Relaxed structures from a DFT study of these cases:
- dicarbonyl(cyclopentadienyl)cobalt adsorbed on a full inhibitor layer of bis(dimethylamino)dimethylsilane (bound by SiMe2(NMe2)2 + H* → SiC4H12N* + C2H7N; 0.7 per nm²) on methylated amorphous SiO2 (a model of SiOCH), with 2.8 Si-CH3 and 1.4 OH per nm²
- the reaction [C4H12NSi]* + CoCp(CO)2 → [C4H12NSi]Co(C5H5)(CO)* + CO (CoCp(CO)2 = dicarbonyl(cyclopentadienyl)cobalt) at a full inhibitor layer of bis(dimethylamino)dimethylsilane (bound by SiMe2(NMe2)2 + H* → SiC4H12N* + C2H7N; 0.7 per nm²) on methylated amorphous SiO2 (a model of SiOCH), with 2.8 Si-CH3 and 1.4 OH per nm²
- the reaction O-H* + CoCp(CO)2 → O-Co(CO)2* + CpH (CoCp(CO)2 = dicarbonyl(cyclopentadienyl)cobalt) at a full inhibitor layer of bis(dimethylamino)dimethylsilane (bound by SiMe2(NMe2)2 + H* → SiC4H12N* + C2H7N; 0.7 per nm²) on methylated amorphous SiO2 (a model of SiOCH), with 2.8 Si-CH3 and 1.4 OH per nm²
- the reaction CoCp(CO)2 → Co(C5H5)(CO)* + CO (CoCp(CO)2 = dicarbonyl(cyclopentadienyl)cobalt) at a full inhibitor layer of bis(dimethylamino)dimethylsilane (bound by SiMe2(NMe2)2 + H* → SiC4H12N* + C2H7N; 0.7 per nm²) on methylated amorphous SiO2 (a model of SiOCH), with 2.8 Si-CH3 and 1.4 OH per nm²

They can include metastable forms and reference structures, such as a clean host or a free molecule. Learned potentials proposed many of the starting structures, and made any amorphous part.

A slab (C15CoH36NO58Si30), relaxed in r2SCAN+rVV10 with the first 34 atoms held:
141
Lattice="12.0481 0 0 -0.1842 12.0409 0 0 0 30" pbc="T T F"
H 6.495 8.504 6
H 1.397 2.37 6.221
H 5.891 4.253 6.189
H 11.44 11.547 6.235
O 0.269 11.591 6.618
O 0.771 2.226 6.933
O 8.161 3.645 7.092
H 10.633 4.226 7.212
Si 6.606 3.958 7.436
Si 6.571 8.685 7.449
Si 0.771 0.764 7.654
O 7.192 10.182 7.744
H 2.94 4.14 7.884
Si 9.444 3.98 8.027
O 5.941 2.668 8.148
O 7.549 7.546 8.092
O 5.076 8.57 8.086
O 2.237 0.405 8.21
O 6.488 5.182 8.481
O 9.145 0.083 8.704
O 11.695 0.874 8.784
O 9.067 5.368 8.81
O 3.884 10.753 8.875
O 9.703 2.679 8.951
Si 7.654 6.183 8.968
Si 7.948 10.878 9.001
Si 3.326 0.06 9.346
Si 10.2 1.178 9.301
Si 4.285 9.267 9.312
O 8.806 9.659 9.647
O 2.968 8.441 9.835
O 6.863 11.426 10.101
O 5.329 9.28 10.562
O 2.308 11.819 10.685
Si 2.979 4.276 9.33
O 2.868 5.857 9.561
O 4.468 1.172 9.663
Si 5.359 2.527 9.675
O 4.366 3.759 9.985
O 1.776 3.466 10.062
O 7.295 6.449 10.522
Si 2.822 7.047 10.621
O 6.508 2.652 10.84
O 10.311 1.067 10.9
Si 9.214 9.463 11.209
O 1.409 6.929 11.418
O 11.685 3.256 11.499
O 10.716 9.938 11.484
Si 1.252 3.271 11.582
O 4.138 7.035 11.581
O 8.995 7.953 11.713
Si 7.109 11.461 11.714
Si 10.445 2.314 11.923
O 9.033 3.154 11.871
Si 4.956 8.415 11.92
O 7.92 0.855 12.048
Si 7.64 7.1 11.958
Si 1.998 0.278 12.133
Si 7.571 2.418 12.054
O 8.222 10.373 12.09
O 1.904 1.912 12.207
O 0.339 11.74 12.334
O 1.678 4.575 12.469
O 6.398 8.004 12.514
Si 1.202 6.093 12.799
O 3.945 9.268 12.842
Si 11.477 10.503 12.792
O 5.895 11.238 12.755
O 7.906 6.005 13.096
O 0.324 9.237 13.28
O 2.761 11.655 13.263
O 10.789 1.77 13.389
H 3.728 3.903 13.389
O 11.8 6.045 13.499
O 7.126 2.744 13.581
H 9.185 4.016 13.813
O 2.036 7.072 13.866
Si 3.369 10.311 13.946
O 10.452 11.157 13.884
C 3.678 4.168 14.43
Si 1.198 8.45 14.403
Si 5.996 11.219 14.424
Si 10.378 0.634 14.471
Si 8.529 5.941 14.605
O 9.173 4.437 14.682
H 8.279 10.275 14.75
O 8.82 0.918 14.789
H 5.754 4.755 14.83
O 9.76 7.007 14.769
H 7.003 9.053 14.763
O 6.272 0.699 14.95
Si 7.448 1.807 14.923
O 2.291 9.52 14.871
O 4.542 10.73 14.938
H 1.522 3.806 14.964
Si 11.291 6.532 15.01
C 7.264 10.065 15.077
C 4.75 4.626 15.192
C 2.506 4.126 15.274
Co 3.28 6.107 15.279
O 0.131 7.854 15.449
H 6.427 6.774 15.59
O 11.282 0.859 15.767
H 11.417 4.252 15.967
C 7.357 6.348 15.966
C 3.943 7.487 16.027
H 1.874 1.427 16.097
H 7.222 10.09 16.169
H 3.159 0.231 16.282
C 11.481 5.273 16.339
C 7.423 2.683 16.533
C 4.252 4.898 16.52
C 2.871 4.516 16.575
H 7.104 5.478 16.57
H 7.823 7.091 16.615
O 4.485 8.306 16.644
H 6.499 3.244 16.666
H 8.278 3.34 16.666
C 2.284 0.671 16.769
H 0.384 5.433 16.843
H 10.627 9.901 16.769
H 10.684 5.404 17.076
N 1.106 11.687 17.05
Si 11.7 0.135 17.197
H 7.449 1.908 17.305
H 4.83 5.272 17.352
H 2.529 10.181 17.374
H 9.378 10.991 17.385
H 2.242 4.526 17.45
C 10.427 10.698 17.489
H 2.637 1.182 17.679
H 0.904 9.796 17.942
C 1.638 10.599 17.853
H 0.004 2.338 18.241
C 11.437 1.465 18.474
H 10.395 1.796 18.501
H 10.551 10.287 18.493
C 1.907 7.138 18.608
H 1.927 10.918 18.868
O 2.878 7.19 19.178
H 11.709 1.125 19.476

A slab (C14CoH36NO57Si30), relaxed in r2SCAN+rVV10 with the first 34 atoms held:
139
Lattice="12.0481 0 0 -0.1842 12.0409 0 0 0 30" pbc="T T F"
H 6.495 8.504 6
H 1.397 2.37 6.221
H 5.891 4.253 6.189
H 11.44 11.547 6.235
O 0.269 11.591 6.618
O 0.771 2.226 6.933
O 8.161 3.645 7.092
H 10.633 4.226 7.212
Si 6.606 3.958 7.436
Si 6.571 8.685 7.449
Si 0.771 0.764 7.654
O 7.192 10.182 7.744
H 2.94 4.14 7.884
Si 9.444 3.98 8.027
O 5.941 2.668 8.148
O 7.549 7.546 8.092
O 5.076 8.57 8.086
O 2.237 0.405 8.21
O 6.488 5.182 8.481
O 9.145 0.083 8.704
O 11.695 0.874 8.784
O 9.067 5.368 8.81
O 3.884 10.753 8.875
O 9.703 2.679 8.951
Si 7.654 6.183 8.968
Si 7.948 10.878 9.001
Si 3.326 0.06 9.346
Si 10.2 1.178 9.301
Si 4.285 9.267 9.312
O 8.806 9.659 9.647
O 2.968 8.441 9.835
O 6.863 11.426 10.101
O 5.329 9.28 10.562
O 2.308 11.819 10.685
Si 2.978 4.274 9.33
O 2.868 5.856 9.559
O 4.468 1.172 9.663
Si 5.359 2.526 9.674
O 4.365 3.758 9.985
O 1.775 3.464 10.061
O 7.298 6.449 10.523
Si 2.822 7.047 10.619
O 6.508 2.651 10.839
O 10.311 1.067 10.901
Si 9.216 9.465 11.209
O 1.407 6.928 11.413
O 11.683 3.254 11.5
O 10.717 9.945 11.484
Si 1.251 3.269 11.581
O 4.139 7.034 11.578
O 8.998 7.955 11.712
Si 7.108 11.46 11.714
Si 10.443 2.314 11.924
O 9.031 3.154 11.872
Si 4.956 8.413 11.919
O 7.918 0.854 12.049
Si 7.643 7.102 11.958
Si 2.003 0.278 12.135
Si 7.569 2.417 12.054
O 8.223 10.373 12.09
O 1.903 1.911 12.206
O 0.347 11.736 12.345
O 1.676 4.576 12.465
O 6.399 8.005 12.513
Si 1.204 6.095 12.795
O 3.944 9.266 12.839
Si 11.475 10.503 12.796
O 5.896 11.233 12.756
O 7.913 6.013 13.099
O 0.31 9.23 13.286
O 2.773 11.658 13.261
O 10.785 1.771 13.391
H 3.73 3.947 13.358
O 11.804 6.045 13.5
O 7.123 2.744 13.581
H 9.168 4.017 13.829
O 2.041 7.078 13.856
Si 3.372 10.31 13.944
O 10.449 11.159 13.886
C 3.691 4.2 14.403
Si 1.201 8.448 14.401
Si 5.998 11.215 14.424
Si 10.372 0.636 14.474
Si 8.528 5.953 14.612
O 9.161 4.443 14.696
H 8.283 10.274 14.743
O 8.814 0.921 14.791
H 5.773 4.782 14.781
O 9.769 7.007 14.781
H 7.008 9.053 14.776
O 6.267 0.696 14.947
Si 7.441 1.807 14.923
O 2.287 9.525 14.865
O 4.548 10.716 14.94
H 1.544 3.811 14.959
Si 11.299 6.527 15.012
C 7.271 10.068 15.079
C 4.773 4.651 15.155
C 2.529 4.136 15.261
Co 3.284 6.12 15.278
O 0.144 7.845 15.456
H 6.414 6.779 15.591
O 11.27 0.86 15.774
H 1.814 1.506 16.003
H 11.407 4.245 15.967
C 7.354 6.374 15.968
C 3.869 7.491 16.102
H 3.166 0.383 16.174
H 7.237 10.103 16.171
C 11.495 5.265 16.338
C 7.405 2.688 16.53
C 4.288 4.909 16.489
H 6.484 3.259 16.645
C 2.909 4.518 16.559
H 7.118 5.511 16.588
H 7.814 7.135 16.601
C 2.279 0.783 16.675
H 8.264 3.339 16.671
H 10.748 9.867 16.704
H 0.413 5.404 16.82
O 4.36 8.298 16.776
N 1.163 11.753 16.994
H 10.715 5.407 17.091
Si 11.74 0.122 17.18
H 7.413 1.918 17.307
H 4.873 5.278 17.318
H 2.678 10.342 17.329
H 2.294 4.525 17.445
H 9.475 10.885 17.389
C 10.537 10.633 17.454
H 2.625 1.327 17.569
C 1.772 10.717 17.813
H 1.091 9.873 17.932
H 12.003 2.313 18.278
H 10.707 10.196 18.441
C 11.434 1.405 18.496
H 10.379 1.684 18.548
H 2.055 11.079 18.814
H 11.738 1.051 19.484

A slab (C8H31NO56Si30), relaxed in r2SCAN+rVV10 with the first 34 atoms held:
126
Lattice="12.0481 0 0 -0.1842 12.0409 0 0 0 27.5" pbc="T T F"
H 6.495 8.504 6
H 1.397 2.37 6.221
H 5.891 4.253 6.189
H 11.44 11.547 6.235
O 0.269 11.591 6.618
O 0.771 2.226 6.933
O 8.161 3.645 7.092
H 10.633 4.226 7.212
Si 6.606 3.958 7.436
Si 6.571 8.685 7.449
Si 0.771 0.764 7.654
O 7.192 10.182 7.743
H 2.94 4.14 7.884
Si 9.444 3.98 8.027
O 5.941 2.668 8.148
O 7.549 7.546 8.092
O 5.076 8.57 8.086
O 2.237 0.405 8.21
O 6.488 5.182 8.481
O 9.145 0.083 8.704
O 11.695 0.874 8.784
O 9.067 5.368 8.81
O 3.884 10.753 8.875
O 9.703 2.679 8.951
Si 7.654 6.183 8.968
Si 7.948 10.878 9
Si 3.326 0.06 9.347
Si 10.2 1.178 9.301
Si 4.285 9.267 9.312
O 8.806 9.659 9.647
O 2.968 8.441 9.835
O 6.863 11.426 10.101
O 5.329 9.28 10.562
O 2.308 11.819 10.685
Si 3.016 4.298 9.33
O 3.013 5.893 9.465
O 4.472 1.164 9.661
Si 5.366 2.514 9.669
O 4.385 3.747 9.989
O 1.804 3.597 10.15
O 7.308 6.462 10.517
Si 2.849 7.022 10.577
O 6.533 2.625 10.812
O 10.324 1.088 10.902
Si 9.201 9.484 11.214
O 1.405 6.789 11.282
O 11.726 3.264 11.532
O 10.675 10.037 11.49
O 4.136 7.03 11.58
Si 1.297 3.315 11.664
O 9.021 7.969 11.718
Si 7.091 11.469 11.715
Si 10.462 2.34 11.919
O 9.035 3.162 11.858
Si 4.971 8.397 11.916
Si 7.578 2.413 12.036
Si 7.678 7.09 11.952
Si 2.005 0.294 12.133
O 7.935 0.848 12.063
O 8.169 10.349 12.098
O 1.965 1.929 12.214
O 0.315 11.833 12.339
O 6.41 7.961 12.516
O 1.684 4.575 12.641
Si 1.155 6.122 12.746
O 5.86 11.273 12.744
Si 11.426 10.615 12.798
O 3.981 9.244 12.869
O 8.009 5.964 13.037
O 11.695 6.127 13.35
O 0.259 9.36 13.305
O 2.739 11.612 13.256
O 10.749 1.833 13.408
O 7.076 2.758 13.54
O 1.928 7.174 13.732
H 9.22 3.881 13.757
O 10.4 11.257 13.895
Si 3.356 10.277 13.953
Si 1.13 8.475 14.347
Si 5.962 11.252 14.41
Si 10.331 0.723 14.508
O 9.164 4.275 14.637
Si 8.502 5.77 14.579
H 7.073 9.123 14.69
H 8.276 10.403 14.727
O 8.777 1.014 14.846
O 6.223 0.732 14.935
Si 7.38 1.866 14.912
Si 11.304 6.469 14.934
O 2.263 9.497 14.879
O 4.529 10.715 14.949
O 9.715 6.8 14.965
C 7.273 10.135 15.046
H 6.226 5.474 15.429
O 0.068 7.837 15.387
H 2.561 1.637 15.74
H 11.465 4.138 15.721
C 7.097 6.058 15.727
H 6.819 7.113 15.696
O 11.244 0.939 15.792
H 0.897 5.063 16.039
C 11.853 5.105 16.04
H 1.947 11.982 15.995
H 7.236 10.128 16.138
C 2.4 0.865 16.508
C 7.229 2.775 16.499
H 6.319 3.374 16.533
H 8.085 3.41 16.708
H 7.348 5.812 16.759
H 0.469 10.351 16.793
H 3.357 0.693 17.015
H 11.536 5.287 17.069
H 10.781 10.314 17.07
Si 11.847 0.582 17.291
H 7.152 2.02 17.285
C 11.716 10.769 17.406
N 1.365 1.247 17.451
H 1.833 3.314 17.487
C 1.687 2.462 18.166
H 9.711 0.869 18.449
H 10.566 2.406 18.372
H -0.148 10.449 18.434
C 10.695 1.335 18.54
H 2.615 2.336 18.738
H 0.896 2.722 18.869
H 11.038 1.187 19.566

A slab (C15CoH36NO58Si30), relaxed in r2SCAN+rVV10 with the first 34 atoms held:
141
Lattice="12.0481 0 0 -0.1842 12.0409 0 0 0 30" pbc="T T F"
H 6.495 8.504 6
H 1.397 2.37 6.221
H 5.891 4.253 6.189
H 11.44 11.547 6.236
O 0.269 11.591 6.618
O 0.771 2.226 6.933
O 8.161 3.645 7.092
H 10.633 4.226 7.212
Si 6.606 3.958 7.436
Si 6.571 8.685 7.449
Si 0.771 0.764 7.654
O 7.192 10.182 7.744
H 2.94 4.14 7.884
Si 9.444 3.98 8.027
O 5.941 2.668 8.148
O 7.549 7.546 8.092
O 5.076 8.57 8.086
O 2.237 0.405 8.21
O 6.488 5.182 8.481
O 9.145 0.083 8.704
O 11.695 0.874 8.784
O 9.067 5.368 8.81
O 3.884 10.753 8.875
O 9.703 2.679 8.951
Si 7.654 6.183 8.968
Si 7.948 10.878 9.001
Si 3.326 0.06 9.346
Si 10.2 1.178 9.301
Si 4.285 9.267 9.312
O 8.806 9.659 9.647
O 2.968 8.441 9.835
O 6.863 11.426 10.101
O 5.329 9.28 10.562
O 2.308 11.819 10.685
Si 3.015 4.3 9.332
O 3.003 5.895 9.469
O 4.472 1.166 9.663
Si 5.368 2.515 9.672
O 4.386 3.749 9.988
O 1.805 3.602 10.159
O 7.301 6.469 10.512
Si 2.845 7.024 10.583
O 6.533 2.625 10.819
O 10.324 1.086 10.904
Si 9.201 9.483 11.214
O 1.407 6.792 11.303
O 11.729 3.254 11.542
O 10.674 10.043 11.482
O 4.137 7.027 11.579
Si 1.299 3.317 11.673
O 9.021 7.967 11.718
Si 7.093 11.468 11.716
Si 10.466 2.33 11.931
O 9.041 3.156 11.871
Si 7.674 7.091 11.947
Si 4.973 8.394 11.913
Si 7.581 2.411 12.044
Si 2.01 0.3 12.129
O 7.938 0.845 12.063
O 8.17 10.347 12.099
O 1.98 1.935 12.22
O 0.315 11.856 12.334
O 6.412 7.967 12.516
O 1.673 4.574 12.658
O 5.865 11.272 12.748
Si 1.147 6.122 12.767
Si 11.437 10.623 12.781
O 3.98 9.239 12.862
O 7.983 5.949 13.019
O 0.306 9.377 13.248
O 2.75 11.612 13.243
O 10.759 1.822 13.421
O 11.688 6.132 13.376
O 7.085 2.749 13.552
H 9.24 3.911 13.773
O 1.922 7.172 13.755
Si 3.365 10.277 13.942
O 10.419 11.245 13.896
Si 1.131 8.494 14.328
Si 5.972 11.244 14.414
Si 10.342 0.707 14.52
O 9.169 4.314 14.648
Si 8.476 5.795 14.566
H 7.08 9.113 14.693
H 8.283 10.393 14.751
O 6.23 0.722 14.948
O 8.786 0.999 14.85
Si 7.391 1.856 14.924
Si 11.252 6.545 14.933
O 9.662 6.873 14.905
O 2.271 9.502 14.871
O 4.532 10.712 14.944
H 1.667 1.175 15.124
C 7.276 10.123 15.055
H 6.214 5.458 15.431
O 0.025 7.916 15.353
C 7.074 6.062 15.72
H 6.773 7.111 15.689
O 11.249 0.907 15.813
H 11.36 4.277 15.875
H 1.843 11.646 15.878
C 2.129 0.681 15.985
H 3.19 0.932 16.008
C 11.733 5.262 16.15
H 7.221 10.113 16.147
H 0.773 5.228 16.232
H 1.145 2.999 16.308
C 7.249 2.765 16.51
H 6.341 3.368 16.549
H 8.107 3.397 16.717
H 7.338 5.825 16.751
H 0.363 10.196 16.907
H 10.656 10.33 16.966
H 11.342 5.518 17.138
N 1.476 1.127 17.233
C 1.554 2.603 17.242
H 2.847 10.144 17.237
Si 11.848 0.492 17.311
H 7.172 2.011 17.298
H 2.6 2.902 17.333
H 4.806 0.115 17.415
C 11.585 10.687 17.423
H 1.006 3.017 18.085
C 3.088 10.682 18.141
H 9.713 1.079 18.231
C 4.046 11.755 18.236
H 10.793 2.455 18.401
C 10.734 1.37 18.501
H 11.612 10.361 18.462
Co 2.316 0.368 18.89
C 2.561 10.427 19.423
H 10.9 1.112 19.544
C 4.274 0.139 19.574
H 1.847 9.663 19.686
H 4.883 0.931 19.98
C 1.479 1.354 19.984
C 3.143 11.384 20.31
O 0.957 2.011 20.79
H 2.932 11.48 21.364
O 3.868 6.2 22.449
C 4.559 5.921 23.293

A slab (C14CoH36NO57Si30), relaxed in r2SCAN+rVV10 with the first 34 atoms held:
139
Lattice="12.0481 0 0 -0.1842 12.0409 0 0 0 30" pbc="T T F"
H 6.495 8.504 6
H 1.397 2.37 6.221
H 5.891 4.253 6.189
H 11.44 11.547 6.236
O 0.269 11.591 6.618
O 0.771 2.226 6.933
O 8.161 3.645 7.092
H 10.633 4.226 7.212
Si 6.606 3.958 7.436
Si 6.571 8.685 7.449
Si 0.771 0.764 7.654
O 7.192 10.182 7.744
H 2.94 4.14 7.884
Si 9.444 3.98 8.027
O 5.941 2.668 8.148
O 7.549 7.546 8.092
O 5.076 8.57 8.086
O 2.237 0.405 8.21
O 6.488 5.182 8.481
O 9.145 0.083 8.704
O 11.695 0.874 8.784
O 9.067 5.368 8.81
O 3.884 10.753 8.875
O 9.703 2.679 8.951
Si 7.654 6.183 8.968
Si 7.948 10.878 9.001
Si 3.326 0.06 9.346
Si 10.2 1.178 9.301
Si 4.285 9.267 9.312
O 8.806 9.659 9.647
O 2.968 8.441 9.835
O 6.863 11.426 10.101
O 5.329 9.28 10.562
O 2.308 11.819 10.685
Si 3.016 4.298 9.33
O 3.011 5.893 9.464
O 4.472 1.164 9.662
Si 5.367 2.515 9.67
O 4.385 3.747 9.989
O 1.805 3.596 10.151
O 7.306 6.464 10.515
Si 2.847 7.022 10.577
O 6.534 2.626 10.81
O 10.322 1.088 10.904
Si 9.198 9.485 11.216
O 1.403 6.787 11.282
O 11.727 3.257 11.534
O 10.669 10.045 11.496
O 4.135 7.028 11.578
Si 1.297 3.313 11.665
O 9.021 7.969 11.719
Si 7.089 11.471 11.715
Si 10.462 2.337 11.925
O 9.036 3.16 11.864
Si 4.972 8.394 11.913
Si 7.577 2.415 12.037
Si 7.678 7.09 11.951
Si 2.005 0.295 12.131
O 7.934 0.849 12.062
O 8.165 10.349 12.099
O 1.972 1.93 12.218
O 0.312 11.846 12.338
O 6.411 7.962 12.515
O 1.678 4.572 12.644
Si 1.148 6.118 12.746
O 5.858 11.277 12.744
Si 11.426 10.626 12.799
O 3.983 9.242 12.864
O 8 5.959 13.031
O 0.274 9.374 13.291
O 2.738 11.607 13.253
O 10.751 1.835 13.418
O 11.689 6.131 13.353
O 7.069 2.761 13.538
O 1.926 7.17 13.727
H 9.222 3.896 13.768
Si 3.361 10.272 13.947
O 10.409 11.265 13.907
Si 1.133 8.476 14.332
Si 5.962 11.256 14.41
Si 10.321 0.731 14.52
O 9.156 4.291 14.647
Si 8.489 5.784 14.578
H 7.068 9.128 14.699
H 8.276 10.405 14.74
O 8.762 1.014 14.838
O 6.21 0.736 14.935
Si 7.368 1.872 14.913
Si 11.284 6.495 14.93
O 9.696 6.83 14.94
O 2.274 9.483 14.871
O 4.528 10.715 14.947
C 7.27 10.14 15.053
H 1.661 1.039 15.347
H 6.214 5.494 15.43
O 0.059 7.862 15.373
C 7.088 6.075 15.727
H 6.812 7.131 15.7
O 11.21 0.958 15.822
H 11.425 4.184 15.759
H 0.853 5.118 16.099
C 11.809 5.155 16.07
H 7.224 10.136 16.145
H 1.704 11.46 16.052
C 2.029 0.484 16.217
H 3.095 0.681 16.334
C 7.213 2.784 16.496
H 6.317 3.406 16.512
H 1.198 2.87 16.639
H 8.079 3.399 16.722
H 11.786 10.092 16.713
H 7.339 5.827 16.758
H 10.095 10.495 16.957
H 11.465 5.356 17.087
H 7.1 2.035 17.284
Si 11.628 0.434 17.352
N 1.307 0.907 17.435
C 11.105 10.655 17.352
H 1.922 9.568 17.502
C 1.51 2.369 17.561
H 4.055 11.195 17.571
H 2.569 2.562 17.738
H 9.495 1.178 18.165
H 10.668 2.464 18.406
H 0.945 2.768 18.399
C 2.288 10.077 18.38
H 11.158 10.231 18.353
C 3.441 10.941 18.421
C 10.52 1.386 18.49
Co 1.709 11.98 19.092
H 10.609 1.107 19.538
C 1.758 9.982 19.681
C 3.62 11.383 19.742
H 0.909 9.394 19.993
H 4.579 -0.001 20.103
C 1.149 0.996 20.184
C 2.552 10.826 20.522
O 0.675 1.693 20.986
H 2.392 10.992 21.576
